Relaxed structures: P6/mmm MgB2(10-10) on I-42d CuInSe2(101)

7 cells of MgB2(10-10) on 2 of CuInSe2(101), with [2-42-3] along [11-1]; the film is strained by +0.9% and −0.8% in the plane and +0.0% along its normal. The learned potential PET-MAD placed the film on the substrate, for up to three pairs of terminations. DFT then relaxed up to 6 Å on each side of the interface, with the rest of the substrate held and the rest of the film rigid, and the same atoms of each slab alone.

The interface (70 B, 20 Cu, 20 In, 35 Mg and 40 Se atoms), relaxed in r2SCAN+rVV10:
185
Lattice="-2.893 6.4874 0 -8.6791 -6.4874 0 0 0 51.2" pbc="T T F"
Se -7.294 -0.687 6.641
Se -1.508 -0.687 6.641
Se -9.864 -3.128 7.81
Se -6.971 3.359 7.81
In -8.242 1.174 8.017
In -2.456 1.174 8.017
In -5.763 -1.331 8.584
In -2.87 5.156 8.584
Se -10.252 0.78 9.545
Se -4.465 0.78 9.545
Cu -8.823 -3.772 9.867
Cu -5.93 2.715 9.867
Se -7.387 -1.92 10.579
Se -4.494 4.567 10.579
Cu -8.661 0.029 11.208
Cu -2.875 0.029 11.208
Se -7.245 1.921 11.736
Se -1.458 1.921 11.736
In -5.786 -2.544 12.53
In -2.893 3.944 12.53
Se -9.951 -0.599 13.178
Se -4.165 -0.599 13.178
In -8.679 -5.142 13.825
In -5.786 1.345 13.825
Se -7.233 -3.12 14.629
Se -4.34 3.367 14.629
Cu -8.679 -1.253 15.12
Cu -2.893 -1.253 15.12
Se -7.407 0.691 15.767
Se -1.621 0.691 15.767
Cu -5.786 -3.852 16.415
Cu -2.893 2.635 16.415
Se -10.126 -1.986 16.905
Se -4.34 -1.986 16.905
In -8.679 -6.451 17.709
In -5.786 0.037 17.709
Se -7.058 -4.506 18.357
Se -4.165 1.981 18.357
In -8.679 -2.562 19.004
In -5.786 3.925 19.004
Se -7.233 -0.54 19.808
Se -1.446 -0.54 19.808
Cu -8.679 1.327 20.299
Cu -2.893 1.327 20.299
Se -4.514 -3.216 20.946
Se -1.621 3.271 20.946
Cu -5.786 -1.272 21.593
Cu -2.893 5.216 21.593
Se -10.126 0.595 22.084
Se -4.34 0.595 22.084
In -8.679 -3.87 22.888
In -5.786 2.617 22.888
Se -7.058 -1.926 23.535
Se -4.165 4.561 23.535
In -8.679 0.018 24.183
In -2.893 0.018 24.183
Se -7.233 2.041 24.987
Se -1.446 2.041 24.987
Cu -5.786 -2.58 25.477
Cu -2.893 3.907 25.477
Se -10.3 -0.636 26.125
Se -4.514 -0.636 26.125
Cu -5.773 1.31 26.744
Cu -8.591 -5.098 26.781
Se -4.473 3.287 27.108
Se -7.031 -3.378 27.332
In -8.644 -1.478 28.024
In -2.864 -1.137 28.096
Se -7.149 0.557 28.581
Se -1.287 0.818 28.665
In -2.723 2.94 28.995
In -5.69 -4.235 30.056
Se -10.636 -1.221 30.114
Se -4.212 -1.946 30.282
Cu -5.903 -0.268 30.426
Se -8.231 -3.6 30.46
Se -4.51 1.809 30.496
Cu -7.784 -5.573 31.821
Cu -8.234 -0.814 31.902
Cu -6.445 1.93 31.894
B -10.484 -1.267 32.286
B -8.068 -3.131 32.389
B -3.645 -2.268 32.368
B -8.529 1.484 32.395
B -4.012 2.331 32.365
B -6.086 -0.427 32.492
B -1.45 0.577 32.579
B -2.712 1.474 33.114
B -5.231 3.325 33.112
B -3.12 6.119 33.077
B -6.845 -4.072 33.215
B -9.324 -2.211 33.151
B -4.833 -1.339 33.189
B -7.296 0.536 33.185
Mg -2.941 3.799 33.929
Mg -2.556 -0.891 33.999
Mg -9.12 -4.471 34.103
Mg -7.062 -1.813 34.126
Mg -9.542 0.103 34.125
Mg -4.984 0.987 34.098
Mg -7.519 2.872 34.104
B -9.343 -2.205 34.941
B -2.708 1.476 34.935
B -5.219 3.334 34.931
B -3.144 6.121 34.939
B -6.858 -4.087 34.977
B -4.805 -1.314 34.972
B -7.275 0.529 35.024
B -3.552 -2.235 35.838
B -10.591 -1.299 35.816
B -1.486 0.545 35.821
B -3.966 2.407 35.808
B -8.113 -3.149 35.855
B -6.041 -0.378 35.852
B -8.52 1.474 35.855
Mg -7.906 -5.475 36.733
Mg -5.824 -2.696 36.745
Mg -8.318 -0.845 36.741
Mg -3.751 0.089 36.718
Mg -6.227 1.947 36.725
Mg -1.708 2.874 36.71
Mg -4.174 4.716 36.697
B -8.101 -3.158 37.607
B -3.554 -2.232 37.607
B -10.58 -1.305 37.607
B -6.034 -0.378 37.607
B -1.488 0.549 37.607
B -8.514 1.475 37.607
B -3.968 2.402 37.607
B -6.861 -4.085 38.493
B -9.34 -2.232 38.493
B -4.794 -1.305 38.493
B -7.274 0.549 38.493
B -2.728 1.475 38.493
B -5.207 3.329 38.493
B -3.141 6.109 38.493
Mg -9.134 -4.549 39.378
Mg -7.067 -1.768 39.378
Mg -2.521 -0.841 39.378
Mg -9.547 0.085 39.378
Mg -5.001 1.012 39.378
Mg -7.481 2.866 39.378
Mg -2.934 3.792 39.378
B -6.859 -4.085 40.263
B -9.339 -2.232 40.263
B -4.793 -1.305 40.263
B -7.273 0.548 40.263
B -2.727 1.475 40.263
B -5.206 3.329 40.263
B -3.14 6.109 40.263
B -8.099 -3.159 41.121
B -3.553 -2.232 41.121
B -10.578 -1.305 41.121
B -6.032 -0.378 41.121
B -1.486 0.548 41.121
B -8.512 1.475 41.121
B -3.966 2.402 41.121
Mg -7.893 -5.474 41.976
Mg -5.827 -2.694 41.976
Mg -8.306 -0.84 41.976
Mg -3.76 0.086 41.976
Mg -6.24 1.94 41.976
Mg -1.694 2.867 41.976
Mg -4.173 4.72 41.976
B -8.098 -3.158 42.919
B -3.552 -2.232 42.919
B -10.578 -1.305 42.919
B -6.032 -0.378 42.919
B -1.486 0.549 42.919
B -8.512 1.475 42.919
B -3.966 2.402 42.919
B -6.857 -4.083 43.686
B -9.337 -2.229 43.686
B -4.791 -1.303 43.686
B -7.271 0.551 43.686
B -2.724 1.478 43.686
B -5.204 3.331 43.686
B -3.138 6.111 43.686
Mg -9.134 -4.548 44.615
Mg -7.068 -1.767 44.615
Mg -2.521 -0.84 44.615
Mg -9.547 0.086 44.615
Mg -5.001 1.013 44.615
Mg -7.481 2.867 44.615
Mg -2.935 3.793 44.615

The strained slab of P6/mmm MgB2(10-10) alone (70 B and 35 Mg atoms), relaxed in r2SCAN+rVV10:
105
Lattice="-2.893 6.4874 0 -8.6791 -6.4874 0 0 0 25.6" pbc="T T F"
B -8.106 -3.138 6.784
B -3.56 -2.212 6.784
B -10.586 -1.285 6.784
B -6.04 -0.358 6.784
B -1.494 0.569 6.784
B -8.52 1.495 6.785
B -3.974 2.422 6.784
B -6.867 -4.065 7.233
B -9.346 -2.212 7.233
B -4.8 -1.285 7.233
B -7.28 0.568 7.233
B -2.734 1.495 7.233
B -5.213 3.349 7.233
B -3.147 6.129 7.233
Mg -9.14 -4.529 8.294
Mg -7.073 -1.748 8.294
Mg -2.527 -0.822 8.294
Mg -9.553 0.105 8.294
Mg -5.007 1.032 8.294
Mg -7.487 2.885 8.294
Mg -2.94 3.812 8.294
B -6.867 -4.066 9.14
B -9.346 -2.212 9.141
B -4.8 -1.285 9.14
B -7.28 0.568 9.14
B -2.734 1.495 9.14
B -5.213 3.349 9.14
B -3.147 6.129 9.14
B -8.106 -3.139 9.986
B -3.56 -2.212 9.986
B -10.586 -1.285 9.986
B -6.04 -0.358 9.986
B -1.494 0.568 9.986
B -8.52 1.495 9.986
B -3.974 2.422 9.986
Mg -7.9 -5.456 10.91
Mg -5.833 -2.675 10.91
Mg -8.313 -0.822 10.91
Mg -3.767 0.105 10.91
Mg -6.247 1.959 10.91
Mg -1.7 2.885 10.91
Mg -4.18 4.739 10.91
B -8.107 -3.139 11.778
B -3.56 -2.212 11.778
B -10.586 -1.285 11.778
B -6.04 -0.358 11.778
B -1.494 0.569 11.778
B -8.52 1.495 11.778
B -3.974 2.422 11.778
B -6.867 -4.065 12.664
B -9.346 -2.212 12.664
B -4.8 -1.285 12.664
B -7.28 0.568 12.664
B -2.734 1.495 12.664
B -5.213 3.349 12.664
B -3.147 6.129 12.664
Mg -9.14 -4.529 13.549
Mg -7.073 -1.748 13.549
Mg -2.527 -0.822 13.549
Mg -9.553 0.105 13.549
Mg -5.007 1.032 13.549
Mg -7.487 2.885 13.549
Mg -2.94 3.812 13.549
B -6.865 -4.066 14.434
B -9.345 -2.212 14.434
B -4.799 -1.285 14.434
B -7.279 0.568 14.434
B -2.732 1.495 14.434
B -5.212 3.348 14.434
B -3.146 6.129 14.434
B -8.105 -3.139 15.291
B -3.558 -2.212 15.291
B -10.584 -1.286 15.291
B -6.038 -0.359 15.291
B -1.492 0.568 15.291
B -8.518 1.495 15.291
B -3.972 2.422 15.291
Mg -7.899 -5.454 16.147
Mg -5.833 -2.674 16.147
Mg -8.312 -0.821 16.147
Mg -3.766 0.106 16.147
Mg -6.246 1.96 16.147
Mg -1.7 2.886 16.147
Mg -4.179 4.74 16.147
B -8.104 -3.139 17.09
B -3.558 -2.212 17.09
B -10.584 -1.285 17.09
B -6.038 -0.358 17.09
B -1.492 0.568 17.09
B -8.518 1.495 17.09
B -3.971 2.422 17.09
B -6.863 -4.063 17.857
B -9.343 -2.21 17.857
B -4.797 -1.283 17.857
B -7.277 0.571 17.857
B -2.73 1.497 17.857
B -5.21 3.351 17.857
B -3.144 6.131 17.857
Mg -9.14 -4.528 18.786
Mg -7.074 -1.747 18.786
Mg -2.527 -0.821 18.786
Mg -9.553 0.106 18.786
Mg -5.007 1.033 18.786
Mg -7.487 2.886 18.786
Mg -2.941 3.813 18.786

The interface (70 B, 20 Cu, 20 In, 35 Mg and 40 Se atoms), relaxed in r2SCAN+rVV10:
185
Lattice="-2.893 6.4874 0 -8.6791 -6.4874 0 0 0 51.2" pbc="T T F"
Se -7.071 -4.429 6.754
Se -4.178 2.059 6.754
Cu -8.678 -5.808 7.528
Cu -5.785 0.68 7.528
Cu -8.384 -3.112 8.122
Cu -5.491 3.376 8.122
Se -7.375 -0.758 8.302
Se -1.589 -0.758 8.302
In -8.797 1.386 8.946
In -3.01 1.387 8.946
Se -10.034 -3.203 9.76
Se -7.141 3.284 9.76
In -5.808 -1.179 10.35
In -2.915 5.309 10.35
Se -10.117 0.802 11.152
Se -4.331 0.802 11.152
Cu -8.679 -3.834 11.644
Cu -5.786 2.654 11.644
Se -7.407 -1.889 12.291
Se -4.514 4.598 12.291
Cu -8.679 0.055 12.939
Cu -2.893 0.055 12.939
Se -7.233 1.921 13.43
Se -1.446 1.921 13.43
In -5.786 -2.544 14.233
In -2.893 3.944 14.233
Se -9.951 -0.599 14.881
Se -4.165 -0.599 14.881
In -8.679 -5.142 15.528
In -5.786 1.345 15.528
Se -7.233 -3.12 16.332
Se -4.34 3.367 16.332
Cu -8.679 -1.253 16.823
Cu -2.893 -1.253 16.823
Se -7.407 0.691 17.47
Se -1.621 0.691 17.47
Cu -5.786 -3.852 18.118
Cu -2.893 2.635 18.118
Se -10.126 -1.986 18.608
Se -4.34 -1.986 18.608
In -8.679 -6.451 19.412
In -5.786 0.037 19.412
Se -7.058 -4.506 20.06
Se -4.165 1.981 20.06
In -8.679 -2.562 20.707
In -5.786 3.925 20.707
Se -7.233 -0.54 21.511
Se -1.446 -0.54 21.511
Cu -8.679 1.327 22.002
Cu -2.893 1.327 22.002
Se -4.514 -3.216 22.649
Se -1.621 3.271 22.649
Cu -5.786 -1.272 23.296
Cu -2.893 5.216 23.296
Se -10.126 0.595 23.787
Se -4.34 0.595 23.787
In -8.679 -3.87 24.591
In -5.786 2.617 24.591
Se -7.058 -1.926 25.238
Se -4.165 4.561 25.238
In -8.679 0.018 25.886
In -2.893 0.018 25.886
Se -1.517 2.083 26.631
Se -7.221 2.013 26.675
Cu -5.719 -2.561 27.165
Cu -2.758 4.102 27.157
Se -10.239 -0.449 27.895
Se -4.368 -0.733 27.95
Cu -8.709 -5.048 28.412
Se -7.648 -2.885 28.506
Cu -5.751 1.2 28.469
Se -4.276 3.077 28.721
In -8.368 -0.703 29.979
In -3 -1.894 30.111
Se -7.571 1.893 30.249
Se -1.199 0.484 30.325
In -7.496 -4.203 30.777
In -3.719 1.483 30.753
Se -1.947 4.258 30.94
Se -5.822 -1.292 30.958
B -9.512 -0.933 32.215
B -0.448 1.003 32.211
B -6.816 -2.551 32.323
B -4.957 0.067 32.267
B -7.362 1.945 32.283
B -2.467 -1.753 32.377
B -2.749 3 32.359
B -8.175 -1.727 33.015
B -10.691 0.124 32.951
B -4.105 3.842 33.005
B -5.672 -3.595 33.084
B -3.651 -0.804 33.064
B -6.15 1.048 33.068
B -1.59 1.991 33.093
Mg -7.984 -4.041 33.883
Mg -1.38 -0.328 33.929
Mg -8.431 0.565 33.875
Mg -3.873 1.514 33.897
Mg -10.455 -2.182 33.987
Mg -5.905 -1.243 34.001
Mg -6.349 3.335 33.955
B -5.714 -3.593 34.847
B -8.196 -1.725 34.817
B -10.66 0.162 34.787
B -6.123 1.065 34.836
B -1.581 1.98 34.841
B -3.637 -0.787 34.851
B -4.075 3.82 34.856
B -9.018 -5.429 35.704
B -6.953 -2.661 35.713
B -2.411 -1.719 35.711
B -9.43 -0.785 35.686
B -4.887 0.137 35.723
B -7.369 1.972 35.729
B -2.832 2.909 35.715
Mg -6.75 -4.973 36.595
Mg -9.228 -3.115 36.597
Mg -4.682 -2.193 36.605
Mg -7.164 -0.333 36.598
Mg -2.612 0.595 36.603
Mg -5.098 2.441 36.606
Mg -3.028 5.232 36.596
B -9.023 -5.434 37.484
B -6.956 -2.654 37.484
B -2.41 -1.727 37.484
B -9.436 -0.801 37.484
B -4.89 0.126 37.484
B -7.369 1.98 37.484
B -2.823 2.906 37.484
B -5.716 -3.581 38.37
B -8.196 -1.727 38.37
B -3.65 -0.801 38.37
B -10.676 0.126 38.37
B -6.13 1.053 38.37
B -1.583 1.98 38.37
B -4.063 3.833 38.37
Mg -7.989 -4.044 39.255
Mg -10.469 -2.191 39.255
Mg -5.923 -1.264 39.255
Mg -1.377 -0.337 39.255
Mg -8.403 0.59 39.255
Mg -3.856 1.516 39.255
Mg -6.336 3.37 39.255
B -5.715 -3.581 40.14
B -8.195 -1.728 40.14
B -3.648 -0.801 40.14
B -10.674 0.126 40.14
B -6.128 1.053 40.14
B -1.582 1.979 40.14
B -4.062 3.833 40.14
B -9.021 -5.435 40.998
B -6.954 -2.655 40.998
B -2.408 -1.728 40.998
B -9.434 -0.801 40.998
B -4.888 0.126 40.998
B -7.368 1.979 40.998
B -2.821 2.906 40.998
Mg -6.749 -4.97 41.853
Mg -9.228 -3.116 41.853
Mg -4.682 -2.19 41.853
Mg -7.162 -0.336 41.853
Mg -2.616 0.591 41.853
Mg -5.095 2.444 41.853
Mg -3.029 5.224 41.853
B -9.02 -5.434 42.797
B -6.954 -2.654 42.797
B -2.408 -1.727 42.797
B -9.434 -0.801 42.797
B -4.888 0.126 42.797
B -7.367 1.98 42.797
B -2.821 2.906 42.797
B -5.713 -3.579 43.563
B -8.193 -1.725 43.563
B -3.646 -0.798 43.563
B -10.672 0.128 43.563
B -6.126 1.055 43.563
B -1.58 1.982 43.563
B -4.06 3.835 43.563
Mg -7.99 -4.043 44.492
Mg -10.469 -2.19 44.492
Mg -5.923 -1.263 44.492
Mg -1.377 -0.336 44.492
Mg -8.403 0.591 44.492
Mg -3.857 1.517 44.492
Mg -6.336 3.371 44.492

The interface (70 B, 20 Cu, 20 In, 35 Mg and 40 Se atoms), relaxed in r2SCAN+rVV10:
185
Lattice="-2.893 6.4874 0 -8.6791 -6.4874 0 0 0 51.2" pbc="T T F"
Se -7.294 -0.687 6.62
Se -1.508 -0.687 6.62
Se -9.864 -3.128 7.788
Se -6.971 3.359 7.788
In -8.242 1.174 7.996
In -2.456 1.174 7.996
In -5.763 -1.331 8.562
In -2.87 5.156 8.562
Se -10.252 0.78 9.523
Se -4.465 0.78 9.523
Cu -8.823 -3.772 9.845
Cu -5.93 2.715 9.845
Se -7.387 -1.92 10.557
Se -4.494 4.567 10.557
Cu -8.661 0.029 11.186
Cu -2.875 0.029 11.186
Se -7.245 1.921 11.714
Se -1.458 1.921 11.714
In -5.786 -2.544 12.509
In -2.893 3.944 12.509
Se -9.951 -0.599 13.156
Se -4.165 -0.599 13.156
In -8.679 -5.142 13.803
In -5.786 1.345 13.803
Se -7.233 -3.12 14.607
Se -4.34 3.367 14.607
Cu -8.679 -1.253 15.098
Cu -2.893 -1.253 15.098
Se -7.407 0.691 15.745
Se -1.621 0.691 15.745
Cu -5.786 -3.852 16.393
Cu -2.893 2.635 16.393
Se -10.126 -1.986 16.884
Se -4.34 -1.986 16.884
In -8.679 -6.451 17.687
In -5.786 0.037 17.687
Se -7.058 -4.506 18.335
Se -4.165 1.981 18.335
In -8.679 -2.562 18.982
In -5.786 3.925 18.982
Se -7.233 -0.54 19.786
Se -1.446 -0.54 19.786
Cu -8.679 1.327 20.277
Cu -2.893 1.327 20.277
Se -4.514 -3.216 20.924
Se -1.621 3.271 20.924
Cu -5.786 -1.272 21.572
Cu -2.893 5.216 21.572
Se -10.126 0.595 22.063
Se -4.34 0.595 22.063
In -8.679 -3.87 22.866
In -5.786 2.617 22.866
Se -7.058 -1.926 23.514
Se -4.165 4.561 23.514
In -8.679 0.018 24.161
In -2.893 0.018 24.161
Se -7.233 2.041 24.965
Se -1.446 2.041 24.965
Cu -5.786 -2.58 25.456
Cu -2.893 3.907 25.456
Se -10.3 -0.636 26.103
Se -4.514 -0.636 26.103
Cu -5.735 1.361 26.716
Cu -8.798 -5.293 26.81
Se -7.465 -3.271 27.043
Se -4.198 3.034 27.363
In -2.56 -1.275 27.869
In -8.742 -1.238 28.105
In -5.736 -3.708 28.841
Se -7.108 0.734 28.855
Se -1.155 0.682 28.922
Se -4.764 -1.395 29.269
Se -10.551 -1.978 29.794
In -3.51 1.737 29.823
Cu -2.92 6.45 31.143
Se -6.841 -3.629 31.29
Cu -6.977 0.911 31.313
Cu -4.52 -0.681 31.439
Se -5.031 4.015 31.441
Cu -9.014 -1.735 31.473
Mg -9.063 -4.156 32.578
Mg -4.393 -3.093 32.636
Mg -2.261 -0.133 32.639
Mg -9.329 0.572 32.648
Mg -2.652 4.26 32.64
Mg -6.787 -1.244 32.718
Mg -4.703 1.58 32.66
B -8.688 -6.358 33.495
B -4.542 -0.749 33.535
B -7.008 1.099 33.495
B -9.059 -1.715 33.55
B -2.477 2.049 33.638
B -4.964 3.897 33.663
B -6.624 -3.566 33.754
B -8.266 1.994 34.35
B -7.857 -2.638 34.395
B -3.304 -1.675 34.4
B -10.328 -0.786 34.374
B -5.784 0.174 34.394
B -1.248 1.076 34.402
B -3.721 2.954 34.407
Mg -7.682 -4.991 35.307
Mg -10.119 -3.079 35.312
Mg -5.547 -2.114 35.327
Mg -8.057 -0.304 35.299
Mg -3.522 0.621 35.307
Mg -6.009 2.469 35.305
Mg -3.912 5.284 35.302
B -7.843 -2.634 36.184
B -3.306 -1.687 36.175
B -10.333 -0.775 36.159
B -5.797 0.171 36.161
B -1.252 1.075 36.175
B -8.274 2.014 36.165
B -3.733 2.944 36.189
B -8.678 -6.337 37.074
B -6.614 -3.554 37.065
B -9.088 -1.694 37.063
B -4.547 -0.758 37.075
B -7.03 1.088 37.063
B -2.484 2.014 37.067
B -4.963 3.869 37.075
Mg -8.888 -4.009 37.946
Mg -4.341 -3.082 37.946
Mg -6.821 -1.228 37.946
Mg -2.275 -0.301 37.946
Mg -9.301 0.625 37.946
Mg -4.755 1.552 37.946
Mg -2.688 4.332 37.946
B -8.681 -6.325 38.831
B -6.615 -3.545 38.831
B -9.094 -1.692 38.831
B -4.548 -0.765 38.831
B -7.028 1.089 38.831
B -2.482 2.015 38.831
B -4.961 3.869 38.831
B -7.854 -2.619 39.716
B -3.308 -1.692 39.716
B -10.334 -0.765 39.716
B -5.788 0.162 39.716
B -1.242 1.089 39.716
B -8.268 2.015 39.716
B -3.722 2.942 39.716
Mg -7.649 -4.935 40.57
Mg -10.129 -3.081 40.57
Mg -5.583 -2.155 40.57
Mg -8.062 -0.301 40.57
Mg -3.516 0.626 40.57
Mg -5.996 2.479 40.57
Mg -3.93 5.259 40.57
B -7.853 -2.619 41.473
B -3.307 -1.692 41.473
B -10.333 -0.765 41.473
B -5.787 0.162 41.473
B -1.241 1.089 41.473
B -8.267 2.015 41.473
B -3.72 2.942 41.473
B -8.679 -6.326 42.331
B -6.612 -3.546 42.331
B -9.092 -1.692 42.331
B -4.546 -0.765 42.331
B -7.026 1.088 42.331
B -2.48 2.015 42.331
B -4.959 3.868 42.331
Mg -8.886 -4.008 43.16
Mg -4.34 -3.082 43.16
Mg -6.82 -1.228 43.16
Mg -2.274 -0.301 43.16
Mg -9.3 0.626 43.16
Mg -4.753 1.552 43.16
Mg -2.687 4.333 43.16
B -8.677 -6.325 44.2
B -6.61 -3.545 44.2
B -9.09 -1.692 44.2
B -4.544 -0.765 44.2
B -7.024 1.089 44.2
B -2.477 2.015 44.2
B -4.957 3.869 44.2
B -7.85 -2.619 44.679
B -3.304 -1.692 44.679
B -10.329 -0.765 44.679
B -5.783 0.161 44.679
B -1.237 1.088 44.679
B -8.263 2.015 44.679
B -3.717 2.942 44.679

The strained slab of P6/mmm MgB2(10-10) alone (70 B and 35 Mg atoms), relaxed in r2SCAN+rVV10:
105
Lattice="-2.893 6.4874 0 -8.6791 -6.4874 0 0 0 25.6" pbc="T T F"
Mg -8.884 -3.998 6.725
Mg -4.338 -3.071 6.725
Mg -6.817 -1.218 6.725
Mg -2.271 -0.291 6.725
Mg -9.297 0.636 6.725
Mg -4.751 1.563 6.725
Mg -2.685 4.343 6.725
B -8.677 -6.315 7.711
B -6.611 -3.534 7.712
B -9.091 -1.681 7.712
B -4.544 -0.754 7.711
B -7.024 1.099 7.712
B -2.478 2.026 7.712
B -4.958 3.88 7.712
B -7.851 -2.608 8.476
B -3.305 -1.681 8.476
B -10.331 -0.754 8.476
B -5.784 0.172 8.476
B -1.238 1.099 8.476
B -8.264 2.026 8.476
B -3.718 2.953 8.476
Mg -7.644 -4.925 9.398
Mg -10.124 -3.071 9.398
Mg -5.577 -2.144 9.398
Mg -8.057 -0.291 9.398
Mg -3.511 0.636 9.398
Mg -5.991 2.489 9.398
Mg -3.924 5.27 9.398
B -7.851 -2.608 10.282
B -3.304 -1.681 10.283
B -10.33 -0.754 10.283
B -5.784 0.173 10.283
B -1.238 1.099 10.283
B -8.264 2.026 10.282
B -3.718 2.953 10.282
B -8.677 -6.315 11.158
B -6.611 -3.535 11.158
B -9.091 -1.681 11.158
B -4.544 -0.754 11.158
B -7.024 1.099 11.158
B -2.478 2.026 11.158
B -4.958 3.879 11.158
Mg -8.884 -3.998 12.051
Mg -4.338 -3.071 12.051
Mg -6.818 -1.218 12.051
Mg -2.272 -0.291 12.051
Mg -9.297 0.636 12.051
Mg -4.751 1.562 12.051
Mg -2.685 4.343 12.051
B -8.678 -6.315 12.936
B -6.611 -3.535 12.936
B -9.091 -1.681 12.936
B -4.545 -0.754 12.936
B -7.024 1.099 12.936
B -2.478 2.026 12.936
B -4.958 3.879 12.936
B -7.851 -2.608 13.822
B -3.305 -1.681 13.822
B -10.331 -0.754 13.822
B -5.785 0.172 13.822
B -1.238 1.099 13.822
B -8.264 2.026 13.822
B -3.718 2.953 13.822
Mg -7.646 -4.924 14.676
Mg -10.125 -3.071 14.676
Mg -5.579 -2.144 14.676
Mg -8.059 -0.291 14.676
Mg -3.513 0.636 14.676
Mg -5.993 2.49 14.676
Mg -3.926 5.27 14.676
B -7.85 -2.608 15.579
B -3.304 -1.681 15.579
B -10.329 -0.755 15.579
B -5.783 0.172 15.579
B -1.237 1.099 15.579
B -8.263 2.026 15.579
B -3.717 2.952 15.579
B -8.675 -6.316 16.436
B -6.609 -3.535 16.436
B -9.089 -1.682 16.436
B -4.542 -0.755 16.436
B -7.022 1.099 16.436
B -2.476 2.025 16.436
B -4.956 3.879 16.436
Mg -8.883 -3.998 17.266
Mg -4.337 -3.071 17.266
Mg -6.816 -1.217 17.266
Mg -2.27 -0.291 17.266
Mg -9.296 0.636 17.266
Mg -4.75 1.563 17.266
Mg -2.684 4.343 17.266
B -8.673 -6.315 18.305
B -6.607 -3.535 18.305
B -9.086 -1.681 18.305
B -4.54 -0.754 18.305
B -7.02 1.099 18.305
B -2.474 2.026 18.305
B -4.954 3.879 18.305
B -7.846 -2.608 18.785
B -3.3 -1.682 18.785
B -10.326 -0.755 18.785
B -5.78 0.172 18.785
B -1.234 1.099 18.785
B -8.259 2.026 18.785
B -3.713 2.952 18.785
